Relaxed crystal structures

BiCd2SbO6 (R3), relaxed in r2SCANh:
{"group": "R3", "cell": {"a": 5.643, "c": 14.883}, "sites": [["Bi", "3a", 0, 0, 0], ["Cd", "3a", 0, 0, 0.2191], ["Cd", "3a", 0, 0, 0.7315], ["Sb", "3a", 0, 0, 0.5128], ["O", "9b", 0.0127, 0.7302, 0.5994], ["O", "9b", 0.0496, 0.35, 0.1124]]}

Bi8Cd16Sb7AsO48 (R3), relaxed in r2SCANh:
{"group": "R3", "cell": {"a": 11.253, "c": 29.705}, "sites": [["Bi", "3a", 0, 0, 0], ["Bi", "3a", 0, 0, 0.4993], ["Bi", "9b", 0.0005, 0.501, 0.9998], ["Bi", "9b", 0.0027, 0.4997, 0.4989], ["Cd", "3a", 0, 0, 0.1092], ["Cd", "3a", 0, 0, 0.3665], ["Cd", "3a", 0, 0, 0.6095], ["Cd", "3a", 0, 0, 0.8637], ["Cd", "9b", 0.0006, 0.5013, 0.8653], ["Cd", "9b", 0.0005, 0.5017, 0.6089], ["Cd", "9b", 0.0079, 0.5029, 0.3664], ["Cd", "9b", 0.1677, 0.8276, 0.4423], ["Sb", "3a", 0, 0, 0.2559], ["Sb", "9b", 0.1657, 0.3338, 0.0894], ["Sb", "9b", 0.1656, 0.3339, 0.5893], ["As", "3a", 0, 0, 0.7566], ["O", "9b", 0.0029, 0.3625, 0.8], ["O", "9b", 0.0054, 0.3632, 0.2993], ["O", "9b", 0.0092, 0.866, 0.2996], ["O", "9b", 0.0108, 0.8743, 0.7976], ["O", "9b", 0.0206, 0.1761, 0.0564], ["O", "9b", 0.0233, 0.174, 0.5562], ["O", "9b", 0.0261, 0.676, 0.5556], ["O", "9b", 0.0263, 0.677, 0.0549], ["O", "9b", 0.0273, 0.8272, 0.6331], ["O", "9b", 0.027, 0.8277, 0.1327], ["O", "9b", 0.1465, 0.0166, 0.7253], ["O", "9b", 0.1483, 0.4756, 0.0557], ["O", "9b", 0.1487, 0.4747, 0.5548], ["O", "9b", 0.1595, 0.0182, 0.2226], ["O", "9b", 0.1719, 0.6962, 0.1319], ["O", "9b", 0.1756, 0.6988, 0.632]]}

Bi7Cd16GaSb8O48 (R3), relaxed in r2SCANh:
{"group": "R3", "cell": {"a": 11.243, "c": 29.466}, "sites": [["Bi", "3a", 0, 0, 0], ["Bi", "9b", 0.0015, 0.5014, 0.4996], ["Bi", "9b", 0.0028, 0.5002, 0.9999], ["Cd", "3a", 0, 0, 0.135], ["Cd", "3a", 0, 0, 0.397], ["Cd", "3a", 0, 0, 0.6351], ["Cd", "3a", 0, 0, 0.8893], ["Cd", "9b", 0.0002, 0.4997, 0.3899], ["Cd", "9b", 0.0001, 0.504, 0.6344], ["Cd", "9b", 0.0111, 0.5034, 0.134], ["Cd", "9b", 0.1652, 0.8254, 0.2206], ["Ga", "3a", 0, 0, 0.5082], ["Sb", "3a", 0, 0, 0.2441], ["Sb", "3a", 0, 0, 0.7446], ["Sb", "9b", 0.0044, 0.4974, 0.2431], ["Sb", "9b", 0.1672, 0.8305, 0.0792], ["O", "9b", 0.0043, 0.6901, 0.1117], ["O", "9b", 0.0061, 0.1914, 0.6123], ["O", "9b", 0.0085, 0.1925, 0.1117], ["O", "9b", 0.0077, 0.6953, 0.6077], ["O", "9b", 0.0137, 0.1576, 0.2779], ["O", "9b", 0.014, 0.1585, 0.7782], ["O", "9b", 0.0266, 0.3366, 0.5341], ["O", "9b", 0.0331, 0.3462, 0.0369], ["O", "9b", 0.0337, 0.8627, 0.5319], ["O", "9b", 0.0348, 0.8395, 0.0337], ["O", "9b", 0.1406, 0.1364, 0.2003], ["O", "9b", 0.1419, 0.1349, 0.7008], ["O", "9b", 0.1612, 0.7005, 0.5324], ["O", "9b", 0.1618, 0.6911, 0.0356], ["O", "9b", 0.1712, 0.0345, 0.4499], ["O", "9b", 0.1753, 0.024, 0.9438]]}

Bi8Cd16Sb7PO48 (R3), relaxed in r2SCANh:
{"group": "R3", "cell": {"a": 11.228, "c": 29.66}, "sites": [["Bi", "3a", 0, 0, 0], ["Bi", "3a", 0, 0, 0.4989], ["Bi", "9b", 0.0013, 0.5012, 0.9995], ["Bi", "9b", 0.0064, 0.5005, 0.4977], ["Cd", "3a", 0, 0, 0.1092], ["Cd", "3a", 0, 0, 0.3671], ["Cd", "3a", 0, 0, 0.6096], ["Cd", "3a", 0, 0, 0.8633], ["Cd", "9b", 0.0008, 0.5035, 0.6082], ["Cd", "9b", 0.002, 0.5025, 0.8648], ["Cd", "9b", 0.0151, 0.5057, 0.3672], ["Cd", "9b", 0.1672, 0.8231, 0.4419], ["Sb", "3a", 0, 0, 0.2553], ["Sb", "9b", 0.1643, 0.3341, 0.589], ["Sb", "9b", 0.1645, 0.3341, 0.0889], ["P", "3a", 0, 0, 0.7569], ["O", "9b", 0.004, 0.3606, 0.2989], ["O", "9b", 0.0113, 0.8667, 0.2994], ["O", "9b", 0.0123, 0.881, 0.7963], ["O", "9b", 0.0167, 0.1768, 0.0565], ["O", "9b", 0.0213, 0.1732, 0.5564], ["O", "9b", 0.0264, 0.3334, 0.1332], ["O", "9b", 0.0274, 0.6778, 0.5551], ["O", "9b", 0.0275, 0.6789, 0.054], ["O", "9b", 0.0289, 0.8285, 0.1323], ["O", "9b", 0.0298, 0.828, 0.6335], ["O", "9b", 0.1358, 0.0155, 0.7279], ["O", "9b", 0.147, 0.474, 0.5535], ["O", "9b", 0.1468, 0.4757, 0.0549], ["O", "9b", 0.1603, 0.0198, 0.2223], ["O", "9b", 0.1724, 0.6953, 0.1308], ["O", "9b", 0.1785, 0.6989, 0.6307]]}

Bi7Cd16AlSb8O48 (R3), relaxed in r2SCANh:
{"group": "R3", "cell": {"a": 11.234, "c": 29.398}, "sites": [["Bi", "3a", 0, 0, 0], ["Bi", "9b", 0.0014, 0.5014, 0.4998], ["Bi", "9b", 0.0031, 0.4999, 0.9996], ["Cd", "3a", 0, 0, 0.1351], ["Cd", "3a", 0, 0, 0.3966], ["Cd", "3a", 0, 0, 0.6348], ["Cd", "3a", 0, 0, 0.8892], ["Cd", "9b", 0.0002, 0.5, 0.3898], ["Cd", "9b", 0.0007, 0.505, 0.6344], ["Cd", "9b", 0.0116, 0.503, 0.1338], ["Cd", "9b", 0.1648, 0.8226, 0.2196], ["Al", "3a", 0, 0, 0.5081], ["Sb", "3a", 0, 0, 0.2443], ["Sb", "3a", 0, 0, 0.7446], ["Sb", "9b", 0.0059, 0.4975, 0.2429], ["Sb", "9b", 0.1679, 0.8302, 0.0796], ["O", "9b", 0.0046, 0.6901, 0.1121], ["O", "9b", 0.0056, 0.1918, 0.6129], ["O", "9b", 0.0075, 0.696, 0.6073], ["O", "9b", 0.0086, 0.1931, 0.1121], ["O", "9b", 0.0125, 0.1571, 0.2781], ["O", "9b", 0.0145, 0.1588, 0.7784], ["O", "9b", 0.0252, 0.3354, 0.534], ["O", "9b", 0.0328, 0.3471, 0.0377], ["O", "9b", 0.0353, 0.8399, 0.034], ["O", "9b", 0.0349, 0.8699, 0.5323], ["O", "9b", 0.1402, 0.1371, 0.2003], ["O", "9b", 0.1422, 0.1348, 0.7008], ["O", "9b", 0.1622, 0.6917, 0.0358], ["O", "9b", 0.1615, 0.7024, 0.532], ["O", "9b", 0.1693, 0.0354, 0.451], ["O", "9b", 0.1757, 0.0242, 0.9436]]}

Bi8Cd16NbSb7O48 (R3), relaxed in r2SCANh:
{"group": "R3", "cell": {"a": 11.284, "c": 29.821}, "sites": [["Bi", "3a", 0, 0, 0], ["Bi", "3a", 0, 0, 0.4987], ["Bi", "9b", 0.0019, 0.4998, 0.4993], ["Bi", "9b", 0.0035, 0.5038, 0.9988], ["Cd", "3a", 0, 0, 0.109], ["Cd", "3a", 0, 0, 0.3633], ["Cd", "3a", 0, 0, 0.609], ["Cd", "3a", 0, 0, 0.8663], ["Cd", "9b", 0.0008, 0.5026, 0.61], ["Cd", "9b", 0.0025, 0.5, 0.3648], ["Cd", "9b", 0.1662, 0.8324, 0.4413], ["Cd", "9b", 0.1666, 0.8297, 0.1973], ["Nb", "3a", 0, 0, 0.2521], ["Sb", "3a", 0, 0, 0.7568], ["Sb", "9b", 0.0001, 0.4994, 0.7555], ["Sb", "9b", 0.1652, 0.3334, 0.5889], ["O", "9b", 0.0051, 0.3638, 0.799], ["O", "9b", 0.0063, 0.3622, 0.298], ["O", "9b", 0.0068, 0.8641, 0.2999], ["O", "9b", 0.0065, 0.8651, 0.8003], ["O", "9b", 0.0235, 0.175, 0.0556], ["O", "9b", 0.0251, 0.1745, 0.5552], ["O", "9b", 0.0248, 0.6761, 0.0552], ["O", "9b", 0.0255, 0.6746, 0.5559], ["O", "9b", 0.0264, 0.8272, 0.1324], ["O", "9b", 0.0275, 0.8278, 0.6324], ["O", "9b", 0.1485, 0.4751, 0.5551], ["O", "9b", 0.1502, 0.4754, 0.0552], ["O", "9b", 0.1543, 0.0114, 0.2222], ["O", "9b", 0.1578, 0.0158, 0.7238], ["O", "9b", 0.1729, 0.6983, 0.132], ["O", "9b", 0.1763, 0.7008, 0.6321]]}

Bi8Cd16TaSb7O48 (R3), relaxed in r2SCANh:
{"group": "R3", "cell": {"a": 11.284, "c": 29.809}, "sites": [["Bi", "3a", 0, 0, 0], ["Bi", "3a", 0, 0, 0.499], ["Bi", "9b", 0.0012, 0.4995, 0.4995], ["Bi", "9b", 0.0031, 0.5035, 0.999], ["Cd", "3a", 0, 0, 0.1091], ["Cd", "3a", 0, 0, 0.3641], ["Cd", "3a", 0, 0, 0.6091], ["Cd", "3a", 0, 0, 0.866], ["Cd", "9b", 0.001, 0.5022, 0.6099], ["Cd", "9b", 0.0021, 0.4999, 0.365], ["Cd", "9b", 0.1664, 0.8325, 0.4416], ["Cd", "9b", 0.1668, 0.8307, 0.1977], ["Ta", "3a", 0, 0, 0.2531], ["Sb", "3a", 0, 0, 0.7566], ["Sb", "9b", 0.0001, 0.4996, 0.7557], ["Sb", "9b", 0.1655, 0.3334, 0.5891], ["O", "9b", 0.0054, 0.3641, 0.7991], ["O", "9b", 0.0065, 0.3628, 0.2983], ["O", "9b", 0.0065, 0.8645, 0.2997], ["O", "9b", 0.0067, 0.8652, 0.8001], ["O", "9b", 0.0238, 0.1751, 0.0556], ["O", "9b", 0.0252, 0.1746, 0.5553], ["O", "9b", 0.0251, 0.6745, 0.5561], ["O", "9b", 0.0248, 0.6758, 0.0553], ["O", "9b", 0.0261, 0.8272, 0.1325], ["O", "9b", 0.027, 0.8275, 0.6325], ["O", "9b", 0.1489, 0.4751, 0.5553], ["O", "9b", 0.1503, 0.4754, 0.0554], ["O", "9b", 0.1549, 0.0123, 0.2222], ["O", "9b", 0.158, 0.0162, 0.7235], ["O", "9b", 0.1727, 0.6982, 0.1322], ["O", "9b", 0.1757, 0.7004, 0.6323]]}

Bi7Cd16ScSb8O48 (R3), relaxed in r2SCANh:
{"group": "R3", "cell": {"a": 11.254, "c": 29.488}, "sites": [["Bi", "3a", 0, 0, 0], ["Bi", "9b", 0.0002, 0.4992, 0.9994], ["Bi", "9b", 0.0009, 0.5014, 0.5], ["Cd", "3a", 0, 0, 0.1349], ["Cd", "3a", 0, 0, 0.3913], ["Cd", "3a", 0, 0, 0.6334], ["Cd", "3a", 0, 0, 0.89], ["Cd", "9b", 0.0005, 0.5028, 0.6343], ["Cd", "9b", 0.0067, 0.5005, 0.134], ["Cd", "9b", 0.1665, 0.3338, 0.7234], ["Cd", "9b", 0.1661, 0.8263, 0.2209], ["Sc", "3a", 0, 0, 0.4989], ["Sb", "3a", 0, 0, 0.2442], ["Sb", "3a", 0, 0, 0.744], ["Sb", "9b", 0.0041, 0.4992, 0.2429], ["Sb", "9b", 0.1674, 0.8305, 0.0788], ["O", "9b", 0.0064, 0.1922, 0.6121], ["O", "9b", 0.0061, 0.6895, 0.1115], ["O", "9b", 0.0074, 0.6939, 0.6087], ["O", "9b", 0.0101, 0.194, 0.112], ["O", "9b", 0.0144, 0.1578, 0.2779], ["O", "9b", 0.0151, 0.1585, 0.7778], ["O", "9b", 0.0279, 0.3383, 0.5339], ["O", "9b", 0.033, 0.3459, 0.0369], ["O", "9b", 0.0343, 0.8401, 0.0341], ["O", "9b", 0.0362, 0.8589, 0.5329], ["O", "9b", 0.1411, 0.1355, 0.7003], ["O", "9b", 0.1405, 0.1365, 0.2004], ["O", "9b", 0.1611, 0.6919, 0.0347], ["O", "9b", 0.1615, 0.6977, 0.5328], ["O", "9b", 0.1685, 0.0325, 0.4487], ["O", "9b", 0.1762, 0.0252, 0.944]]}

LuBi7Cd16Sb8O48 (R3), relaxed in r2SCANh:
{"group": "R3", "cell": {"a": 11.268, "c": 29.595}, "sites": [["Lu", "3a", 0, 0, 0], ["Bi", "3a", 0, 0, 0.4975], ["Bi", "9b", 0.0008, 0.5, 0.498], ["Bi", "9b", 0.1663, 0.8323, 0.3308], ["Cd", "3a", 0, 0, 0.1084], ["Cd", "3a", 0, 0, 0.3629], ["Cd", "3a", 0, 0, 0.6071], ["Cd", "3a", 0, 0, 0.8641], ["Cd", "9b", 0.0006, 0.4999, 0.1072], ["Cd", "9b", 0.0039, 0.5043, 0.6088], ["Cd", "9b", 0.1665, 0.3368, 0.6967], ["Cd", "9b", 0.1657, 0.832, 0.1966], ["Sb", "3a", 0, 0, 0.2535], ["Sb", "3a", 0, 0, 0.7538], ["Sb", "9b", 0.0025, 0.502, 0.7528], ["Sb", "9b", 0.1667, 0.3359, 0.5877], ["O", "9b", 0.0051, 0.8642, 0.2971], ["O", "9b", 0.0053, 0.8645, 0.7973], ["O", "9b", 0.0061, 0.3629, 0.297], ["O", "9b", 0.0107, 0.3661, 0.7949], ["O", "9b", 0.0232, 0.6737, 0.0532], ["O", "9b", 0.0255, 0.1762, 0.5534], ["O", "9b", 0.0255, 0.8272, 0.1301], ["O", "9b", 0.0259, 0.6742, 0.5546], ["O", "9b", 0.0281, 0.8278, 0.6309], ["O", "9b", 0.03, 0.1701, 0.0506], ["O", "9b", 0.1484, 0.4746, 0.5527], ["O", "9b", 0.1498, 0.473, 0.0526], ["O", "9b", 0.1584, 0.0155, 0.72], ["O", "9b", 0.1581, 0.0155, 0.2198], ["O", "9b", 0.1735, 0.7001, 0.1301], ["O", "9b", 0.184, 0.702, 0.6309]]}

YBi7Cd16Sb8O48 (R3), relaxed in r2SCANh:
{"group": "R3", "cell": {"a": 11.275, "c": 29.642}, "sites": [["Y", "3a", 0, 0, 0], ["Bi", "3a", 0, 0, 0.4974], ["Bi", "9b", 0.001, 0.5003, 0.4979], ["Bi", "9b", 0.1663, 0.8326, 0.3307], ["Cd", "3a", 0, 0, 0.1089], ["Cd", "3a", 0, 0, 0.363], ["Cd", "3a", 0, 0, 0.6069], ["Cd", "3a", 0, 0, 0.8639], ["Cd", "9b", 0.0006, 0.5, 0.1071], ["Cd", "9b", 0.0029, 0.5031, 0.6083], ["Cd", "9b", 0.1662, 0.3354, 0.6966], ["Cd", "9b", 0.1662, 0.8326, 0.1966], ["Sb", "3a", 0, 0, 0.2535], ["Sb", "3a", 0, 0, 0.7538], ["Sb", "9b", 0.0019, 0.5015, 0.753], ["Sb", "9b", 0.1669, 0.3351, 0.5875], ["O", "9b", 0.0053, 0.8646, 0.7972], ["O", "9b", 0.0065, 0.3637, 0.297], ["O", "9b", 0.0055, 0.8645, 0.297], ["O", "9b", 0.0096, 0.3659, 0.7954], ["O", "9b", 0.0235, 0.6742, 0.0533], ["O", "9b", 0.0254, 0.6743, 0.5541], ["O", "9b", 0.0255, 0.176, 0.5533], ["O", "9b", 0.0255, 0.827, 0.1302], ["O", "9b", 0.0269, 0.8276, 0.6306], ["O", "9b", 0.0287, 0.1711, 0.0514], ["O", "9b", 0.1489, 0.4747, 0.5529], ["O", "9b", 0.1499, 0.4734, 0.0527], ["O", "9b", 0.1583, 0.016, 0.2199], ["O", "9b", 0.1583, 0.0158, 0.72], ["O", "9b", 0.1735, 0.6997, 0.1301], ["O", "9b", 0.1805, 0.7014, 0.6307]]}
